Relaxed structures: MgSnC2O6

In MgSnC2O6, one C atom in 14 was replaced by Al, Ga or Ge. All runs used one cell of 70 atoms, in which the atoms and the lattice relaxed.

MgSnC2O6 (R-3), relaxed in r2SCAN:
{"group": "R-3", "cell": {"a": 4.903, "c": 16.437}, "sites": [["C", "6c", 0, 0, 0.2607], ["Mg", "3a", 0, 0, 0], ["O", "18f", 0.0485, 0.6127, 0.4074], ["Sn", "3b", 0, 0, 0.5]]}

MgSnC2O6 (R-3), relaxed in PBEsol:
{"group": "R-3", "cell": {"a": 4.902, "c": 16.389}, "sites": [["C", "6c", 0, 0, 0.2604], ["Mg", "3a", 0, 0, 0], ["O", "18f", 0.0483, 0.615, 0.4077], ["Sn", "3b", 0, 0, 0.5]]}

MgSnC2O6 (R-3), relaxed in r2SCAN+rVV10:
{"group": "R-3", "cell": {"a": 4.895, "c": 16.26}, "sites": [["C", "6c", 0, 0, 0.2605], ["Mg", "3a", 0, 0, 0], ["O", "18f", 0.0477, 0.6116, 0.4076], ["Sn", "3b", 0, 0, 0.5]]}

Al substituting for C in MgSnC2O6 (R-3), 1 in 14, spin-polarized, relaxed in r2SCAN:
{"group": "R3", "cell": {"a": 12.961, "c": 16.818}, "sites": [["Al", "3a", 0, 0, 0.5487], ["C", "3a", 0, 0, 0.1117], ["C", "9b", 0.0415, 0.8116, 0.2556], ["C", "9b", 0.0497, 0.8146, 0.785], ["C", "9b", 0.145, 0.4361, 0.5976], ["C", "9b", 0.1633, 0.4385, 0.1321], ["Mg", "3a", 0, 0, 0.8601], ["Mg", "9b", 0.0544, 0.8006, 0.5288], ["Mg", "9b", 0.1316, 0.423, 0.8512], ["O", "9b", 0.0026, 0.4653, 0.2649], ["O", "9b", 0.0075, 0.8872, 0.6143], ["O", "9b", 0.0105, 0.7014, 0.2577], ["O", "9b", 0.016, 0.1064, 0.1106], ["O", "9b", 0.0204, 0.1387, 0.4865], ["O", "9b", 0.055, 0.3612, 0.124], ["O", "9b", 0.0562, 0.454, 0.5958], ["O", "9b", 0.0676, 0.9235, 0.7834], ["O", "9b", 0.0789, 0.5179, 0.9235], ["O", "9b", 0.1188, 0.7234, 0.4526], ["O", "9b", 0.14, 0.7997, 0.7811], ["O", "9b", 0.1421, 0.0607, 0.9355], ["O", "9b", 0.1611, 0.1172, 0.2546], ["O", "9b", 0.168, 0.7528, 0.1197], ["Sn", "3a", 0, 0, 0.3247], ["Sn", "9b", 0.0489, 0.8108, 0.023], ["Sn", "9b", 0.1735, 0.4826, 0.3409]]}

Al substituting for C in MgSnC2O6 (R-3), 1 in 14, spin-polarized, relaxed in PBEsol:
{"group": "R3", "cell": {"a": 12.966, "c": 16.666}, "sites": [["Al", "3a", 0, 0, 0.8805], ["C", "3a", 0, 0, 0.315], ["C", "9b", 0.0409, 0.2309, 0.4972], ["C", "9b", 0.0583, 0.2291, 0.965], ["C", "9b", 0.1439, 0.7083, 0.8381], ["C", "9b", 0.1484, 0.7166, 0.3112], ["Mg", "3a", 0, 0, 0.5676], ["Mg", "9b", 0.0419, 0.2431, 0.2431], ["Mg", "9b", 0.1345, 0.722, 0.5675], ["O", "9b", 0.008, 0.5352, 0.9812], ["O", "9b", 0.0266, 0.3871, 0.639], ["O", "9b", 0.0333, 0.6767, 0.8371], ["O", "9b", 0.0433, 0.8817, 0.1723], ["O", "9b", 0.0576, 0.7867, 0.6458], ["O", "9b", 0.06, 0.1426, 0.4919], ["O", "9b", 0.0803, 0.5799, 0.6437], ["O", "9b", 0.1072, 0.0173, 0.3161], ["O", "9b", 0.1209, 0.1139, 0.8159], ["O", "9b", 0.1209, 0.388, 0.1652], ["O", "9b", 0.1304, 0.337, 0.4976], ["O", "9b", 0.1388, 0.0207, 0.9456], ["O", "9b", 0.1451, 0.0759, 0.6442], ["O", "9b", 0.1835, 0.4101, 0.8357], ["Sn", "3a", 0, 0, 0.1003], ["Sn", "9b", 0.0292, 0.1886, 0.7544], ["Sn", "9b", 0.1434, 0.7138, 0.0711]]}

Al substituting for C in MgSnC2O6 (R-3), 1 in 14, spin-polarized, relaxed in r2SCAN+rVV10:
{"group": "R3", "cell": {"a": 12.926, "c": 16.599}, "sites": [["Al", "3a", 0, 0, 0.4508], ["C", "3a", 0, 0, 0.8875], ["C", "9b", 0.0417, 0.2309, 0.0687], ["C", "9b", 0.0577, 0.2282, 0.5358], ["C", "9b", 0.1445, 0.7081, 0.4105], ["C", "9b", 0.1486, 0.7167, 0.8822], ["Mg", "3a", 0, 0, 0.1391], ["Mg", "9b", 0.0417, 0.2434, 0.8151], ["Mg", "9b", 0.1344, 0.7214, 0.1385], ["O", "9b", 0.0072, 0.5337, 0.5523], ["O", "9b", 0.027, 0.3062, 0.5439], ["O", "9b", 0.0341, 0.677, 0.4095], ["O", "9b", 0.0439, 0.8825, 0.7446], ["O", "9b", 0.0571, 0.7861, 0.2163], ["O", "9b", 0.0598, 0.142, 0.0637], ["O", "9b", 0.0818, 0.5804, 0.2149], ["O", "9b", 0.1067, 0.016, 0.8886], ["O", "9b", 0.1201, 0.3882, 0.7368], ["O", "9b", 0.1204, 0.1139, 0.3856], ["O", "9b", 0.1317, 0.3364, 0.0689], ["O", "9b", 0.1391, 0.0212, 0.5151], ["O", "9b", 0.1441, 0.0757, 0.2157], ["O", "9b", 0.1841, 0.4115, 0.4083], ["Sn", "3a", 0, 0, 0.6732], ["Sn", "9b", 0.028, 0.1878, 0.3248], ["Sn", "9b", 0.1438, 0.715, 0.6433]]}

Al substituting for C in MgSnC2O6 (R-3), 1 in 14, spin-polarized, relaxed in HSE06:
{"group": "R3", "cell": {"a": 12.963, "c": 17.035}, "sites": [["Al", "3a", 0, 0, 0.4519], ["C", "3a", 0, 0, 0.8886], ["C", "9b", 0.0426, 0.2303, 0.0696], ["C", "9b", 0.0585, 0.2278, 0.5335], ["C", "9b", 0.1453, 0.7082, 0.4111], ["C", "9b", 0.1477, 0.7165, 0.8815], ["Mg", "3a", 0, 0, 0.1409], ["Mg", "9b", 0.0419, 0.2438, 0.8156], ["Mg", "9b", 0.133, 0.7207, 0.1375], ["O", "9b", 0.0069, 0.5335, 0.5522], ["O", "9b", 0.0273, 0.3046, 0.5415], ["O", "9b", 0.0357, 0.6774, 0.408], ["O", "9b", 0.0434, 0.8826, 0.7455], ["O", "9b", 0.0557, 0.7844, 0.2124], ["O", "9b", 0.0613, 0.1424, 0.0656], ["O", "9b", 0.082, 0.5805, 0.2128], ["O", "9b", 0.1062, 0.0165, 0.8897], ["O", "9b", 0.1201, 0.112, 0.386], ["O", "9b", 0.1211, 0.3907, 0.7382], ["O", "9b", 0.132, 0.3354, 0.0683], ["O", "9b", 0.138, 0.0195, 0.5123], ["O", "9b", 0.1446, 0.0775, 0.2178], ["O", "9b", 0.185, 0.4127, 0.4106], ["Sn", "3a", 0, 0, 0.6762], ["Sn", "9b", 0.0211, 0.1809, 0.3271], ["Sn", "9b", 0.1444, 0.7157, 0.644]]}

Ga substituting for C in MgSnC2O6 (R-3), 1 in 14, spin-polarized, relaxed in r2SCAN:
{"group": "R3", "cell": {"a": 12.989, "c": 16.584}, "sites": [["C", "3a", 0, 0, 0.1145], ["C", "9b", 0.038, 0.8099, 0.2574], ["C", "9b", 0.0542, 0.8188, 0.7821], ["C", "9b", 0.1448, 0.4333, 0.5983], ["C", "9b", 0.1587, 0.4377, 0.1296], ["Ga", "3a", 0, 0, 0.554], ["Mg", "3a", 0, 0, 0.8594], ["Mg", "9b", 0.0513, 0.799, 0.5269], ["Mg", "9b", 0.1322, 0.4238, 0.8541], ["O", "9b", 0.0042, 0.4672, 0.263], ["O", "9b", 0.0063, 0.7001, 0.255], ["O", "9b", 0.0167, 0.1065, 0.1133], ["O", "9b", 0.0281, 0.1477, 0.4788], ["O", "9b", 0.051, 0.356, 0.1249], ["O", "9b", 0.055, 0.4505, 0.6001], ["O", "9b", 0.0704, 0.9254, 0.7836], ["O", "9b", 0.0789, 0.5203, 0.9298], ["O", "9b", 0.1177, 0.7207, 0.4432], ["O", "9b", 0.1316, 0.1185, 0.6109], ["O", "9b", 0.1419, 0.8012, 0.7828], ["O", "9b", 0.1431, 0.0608, 0.9352], ["O", "9b", 0.161, 0.116, 0.257], ["O", "9b", 0.1725, 0.7563, 0.1164], ["Sn", "3a", 0, 0, 0.3324], ["Sn", "9b", 0.0515, 0.8151, 0.0225], ["Sn", "9b", 0.1713, 0.4522, 0.3483]]}

Ga substituting for C in MgSnC2O6 (R-3), 1 in 14, spin-polarized, relaxed in PBEsol:
{"group": "R3", "cell": {"a": 12.988, "c": 16.492}, "sites": [["C", "3a", 0, 0, 0.973], ["C", "9b", 0.0388, 0.8096, 0.116], ["C", "9b", 0.0531, 0.8171, 0.6391], ["C", "9b", 0.143, 0.4327, 0.4556], ["C", "9b", 0.1573, 0.4365, 0.9849], ["Ga", "3a", 0, 0, 0.4107], ["Mg", "3a", 0, 0, 0.7169], ["Mg", "9b", 0.0517, 0.7992, 0.3834], ["Mg", "9b", 0.1333, 0.4245, 0.7116], ["O", "9b", 0.006, 0.4662, 0.1208], ["O", "9b", 0.0069, 0.6993, 0.1136], ["O", "9b", 0.018, 0.1072, 0.9717], ["O", "9b", 0.0282, 0.1481, 0.3328], ["O", "9b", 0.0491, 0.3551, 0.9804], ["O", "9b", 0.0535, 0.4504, 0.4569], ["O", "9b", 0.0708, 0.9242, 0.6415], ["O", "9b", 0.0771, 0.5187, 0.7884], ["O", "9b", 0.1177, 0.7221, 0.3004], ["O", "9b", 0.1312, 0.1193, 0.4672], ["O", "9b", 0.1408, 0.7983, 0.6387], ["O", "9b", 0.1443, 0.0608, 0.7928], ["O", "9b", 0.1611, 0.1171, 0.1156], ["O", "9b", 0.1716, 0.7576, 0.9727], ["Sn", "3a", 0, 0, 0.1933], ["Sn", "9b", 0.0488, 0.8128, 0.881], ["Sn", "9b", 0.1689, 0.4525, 0.2038]]}

Ga substituting for C in MgSnC2O6 (R-3), 1 in 14, spin-polarized, relaxed in r2SCAN+rVV10:
{"group": "R3", "cell": {"a": 12.958, "c": 16.389}, "sites": [["C", "3a", 0, 0, 0.1151], ["C", "9b", 0.0377, 0.8096, 0.2579], ["C", "9b", 0.0543, 0.8185, 0.7818], ["C", "9b", 0.1441, 0.4326, 0.5985], ["C", "9b", 0.1582, 0.4377, 0.1285], ["Ga", "3a", 0, 0, 0.5551], ["Mg", "3a", 0, 0, 0.8595], ["Mg", "9b", 0.0508, 0.7989, 0.5265], ["Mg", "9b", 0.1325, 0.4243, 0.8545], ["O", "9b", 0.0051, 0.4679, 0.2634], ["O", "9b", 0.0062, 0.6997, 0.2547], ["O", "9b", 0.0168, 0.1067, 0.1139], ["O", "9b", 0.029, 0.1483, 0.4772], ["O", "9b", 0.0505, 0.3554, 0.1246], ["O", "9b", 0.0536, 0.4491, 0.6006], ["O", "9b", 0.0703, 0.925, 0.7838], ["O", "9b", 0.0787, 0.5202, 0.9311], ["O", "9b", 0.1168, 0.7207, 0.4426], ["O", "9b", 0.1337, 0.1179, 0.6105], ["O", "9b", 0.1424, 0.8011, 0.7821], ["O", "9b", 0.1432, 0.0601, 0.9354], ["O", "9b", 0.1612, 0.116, 0.2576], ["O", "9b", 0.1728, 0.7563, 0.1148], ["Sn", "3a", 0, 0, 0.3349], ["Sn", "9b", 0.0506, 0.8143, 0.0229], ["Sn", "9b", 0.1687, 0.4486, 0.3487]]}

Ge substituting for C in MgSnC2O6 (R-3), 1 in 14, relaxed in r2SCAN:
{"group": "R3", "cell": {"a": 12.99, "c": 16.756}, "sites": [["C", "3a", 0, 0, 0.8865], ["C", "9b", 0.0468, 0.2336, 0.0682], ["C", "9b", 0.0546, 0.2254, 0.5346], ["C", "9b", 0.143, 0.7035, 0.411], ["C", "9b", 0.1512, 0.7217, 0.8839], ["Ge", "3a", 0, 0, 0.4432], ["Mg", "3a", 0, 0, 0.1407], ["Mg", "9b", 0.0404, 0.2437, 0.8134], ["Mg", "9b", 0.1314, 0.7178, 0.1405], ["O", "9b", 0.0087, 0.5305, 0.5516], ["O", "9b", 0.0165, 0.8867, 0.393], ["O", "9b", 0.0248, 0.3041, 0.5378], ["O", "9b", 0.0336, 0.6733, 0.4125], ["O", "9b", 0.0469, 0.8846, 0.7448], ["O", "9b", 0.0517, 0.7792, 0.2234], ["O", "9b", 0.061, 0.1419, 0.0626], ["O", "9b", 0.0847, 0.5785, 0.2156], ["O", "9b", 0.1073, 0.0187, 0.8876], ["O", "9b", 0.1159, 0.3896, 0.7342], ["O", "9b", 0.1371, 0.3367, 0.0705], ["O", "9b", 0.1416, 0.0275, 0.5186], ["O", "9b", 0.1459, 0.077, 0.214], ["O", "9b", 0.1886, 0.4144, 0.4057], ["Sn", "3a", 0, 0, 0.6719], ["Sn", "9b", 0.0541, 0.2213, 0.3165], ["Sn", "9b", 0.1477, 0.7143, 0.6459]]}

Ge substituting for C in MgSnC2O6 (R-3), 1 in 14, relaxed in PBEsol:
{"group": "R3", "cell": {"a": 12.99, "c": 16.635}, "sites": [["C", "3a", 0, 0, 0.8849], ["C", "9b", 0.0457, 0.2345, 0.0679], ["C", "9b", 0.0543, 0.227, 0.5369], ["C", "9b", 0.1428, 0.7044, 0.409], ["C", "9b", 0.1496, 0.7207, 0.8843], ["Ge", "3a", 0, 0, 0.4439], ["Mg", "3a", 0, 0, 0.1406], ["Mg", "9b", 0.0411, 0.2429, 0.8128], ["Mg", "9b", 0.1315, 0.7179, 0.1411], ["O", "9b", 0.0104, 0.5332, 0.5526], ["O", "9b", 0.0172, 0.8864, 0.3948], ["O", "9b", 0.0242, 0.3059, 0.5396], ["O", "9b", 0.0329, 0.674, 0.4109], ["O", "9b", 0.046, 0.8836, 0.7428], ["O", "9b", 0.053, 0.7792, 0.2235], ["O", "9b", 0.0607, 0.1432, 0.0629], ["O", "9b", 0.0825, 0.5769, 0.2173], ["O", "9b", 0.1079, 0.0198, 0.886], ["O", "9b", 0.1149, 0.3874, 0.7338], ["O", "9b", 0.1363, 0.3389, 0.0696], ["O", "9b", 0.1431, 0.028, 0.5226], ["O", "9b", 0.1473, 0.0779, 0.214], ["O", "9b", 0.187, 0.4128, 0.4036], ["Sn", "3a", 0, 0, 0.6675], ["Sn", "9b", 0.0514, 0.2224, 0.3176], ["Sn", "9b", 0.1457, 0.7127, 0.644]]}

Ge substituting for C in MgSnC2O6 (R-3), 1 in 14, relaxed in r2SCAN+rVV10:
{"group": "R3", "cell": {"a": 12.957, "c": 16.562}, "sites": [["C", "3a", 0, 0, 0.9715], ["C", "9b", 0.0368, 0.8093, 0.1133], ["C", "9b", 0.0549, 0.8175, 0.6396], ["C", "9b", 0.1455, 0.4326, 0.4558], ["C", "9b", 0.1622, 0.4409, 0.9881], ["Ge", "3a", 0, 0, 0.4145], ["Mg", "3a", 0, 0, 0.7169], ["Mg", "9b", 0.0511, 0.7982, 0.3829], ["Mg", "9b", 0.1305, 0.4235, 0.7107], ["O", "9b", 0.0039, 0.4706, 0.12], ["O", "9b", 0.0065, 0.6997, 0.1111], ["O", "9b", 0.0187, 0.1075, 0.9703], ["O", "9b", 0.0279, 0.1421, 0.3373], ["O", "9b", 0.0537, 0.3616, 0.9853], ["O", "9b", 0.0545, 0.4479, 0.4567], ["O", "9b", 0.0686, 0.9226, 0.6435], ["O", "9b", 0.0804, 0.5216, 0.7857], ["O", "9b", 0.112, 0.7186, 0.2996], ["O", "9b", 0.1305, 0.1134, 0.4642], ["O", "9b", 0.1418, 0.0598, 0.795], ["O", "9b", 0.1451, 0.8026, 0.6382], ["O", "9b", 0.1625, 0.1155, 0.1132], ["O", "9b", 0.1728, 0.7545, 0.9732], ["Sn", "3a", 0, 0, 0.1876], ["Sn", "9b", 0.0471, 0.8136, 0.8786], ["Sn", "9b", 0.164, 0.4437, 0.2074]]}

Ge substituting for C in MgSnC2O6 (R-3), 1 in 14, relaxed in HSE06:
{"group": "R3", "cell": {"a": 12.976, "c": 16.992}, "sites": [["C", "3a", 0, 0, 0.1132], ["C", "9b", 0.0372, 0.8102, 0.2556], ["C", "9b", 0.0549, 0.8175, 0.7833], ["C", "9b", 0.1467, 0.433, 0.5983], ["C", "9b", 0.1628, 0.4418, 0.1328], ["Ge", "3a", 0, 0, 0.5553], ["Mg", "3a", 0, 0, 0.8589], ["Mg", "9b", 0.051, 0.7978, 0.5264], ["Mg", "9b", 0.1295, 0.4222, 0.853], ["O", "9b", 0.0035, 0.4702, 0.2631], ["O", "9b", 0.007, 0.7011, 0.2548], ["O", "9b", 0.0195, 0.1072, 0.112], ["O", "9b", 0.0267, 0.1404, 0.4819], ["O", "9b", 0.0544, 0.3641, 0.1296], ["O", "9b", 0.0572, 0.4496, 0.5989], ["O", "9b", 0.0688, 0.9223, 0.7861], ["O", "9b", 0.0811, 0.5219, 0.9274], ["O", "9b", 0.1121, 0.718, 0.4442], ["O", "9b", 0.1294, 0.1125, 0.6057], ["O", "9b", 0.1427, 0.062, 0.9369], ["O", "9b", 0.1445, 0.8024, 0.7823], ["O", "9b", 0.1616, 0.1155, 0.2546], ["O", "9b", 0.1731, 0.7556, 0.1189], ["Sn", "3a", 0, 0, 0.3265], ["Sn", "9b", 0.047, 0.8142, 0.0207], ["Sn", "9b", 0.1676, 0.4468, 0.3489]]}
